Relaxed structures: Pm-3m RuAl(100) on Fm-3m TiN(100)

1 cell of RuAl(100) on 1 of TiN(100), with [001] along [011]; the film is strained by +0.5% and +0.5% in the plane and −0.2% along its normal. The learned potential PET-MAD placed the film on the substrate, for up to three pairs of terminations. DFT then relaxed up to 6 Å on each side of the interface, with the rest of the substrate held and the rest of the film rigid, and the same atoms of each slab alone.

The interface (4 Al, 6 N, 4 Ru and 6 Ti atoms), relaxed in r2SCAN+rVV10:
20
Lattice="2.9929 0 0 0 2.9929 0 0 0 35.84" pbc="T T F"
N 0.001 2.993 6.583
Ti 1.496 1.494 6.766
N 1.496 1.495 8.746
Ti 2.991 2.991 8.767
Ti 1.494 1.496 10.847
N 2.992 2.992 10.876
N 1.495 1.496 12.967
Ti 2.991 2.993 12.956
N 2.992 0 15.116
Ti 1.495 1.496 15.08
N 1.495 1.496 17.087
Ti 2.992 0 17.322
Ru 1.496 1.498 19.137
Al 2.992 0.001 20.59
Ru 1.496 1.498 22.07
Al 2.993 0.001 23.568
Ru 1.496 1.498 25.07
Al 0.001 0.002 26.512
Ru 1.496 1.497 28.071
Al 0 0.003 29.324

The strained slab of Pm-3m RuAl(100) alone (4 Al and 4 Ru atoms), relaxed in r2SCAN+rVV10:
8
Lattice="2.9929 0 0 0 2.9929 0 0 0 24" pbc="T T F"
Ru 1.497 1.501 6.968
Al 0 0.004 8.358
Ru 1.496 1.501 9.827
Al 0 0.004 11.313
Ru 1.496 1.501 12.777
Al 0.001 0.004 14.219
Ru 1.496 1.499 15.778
Al 0 0.006 17.03
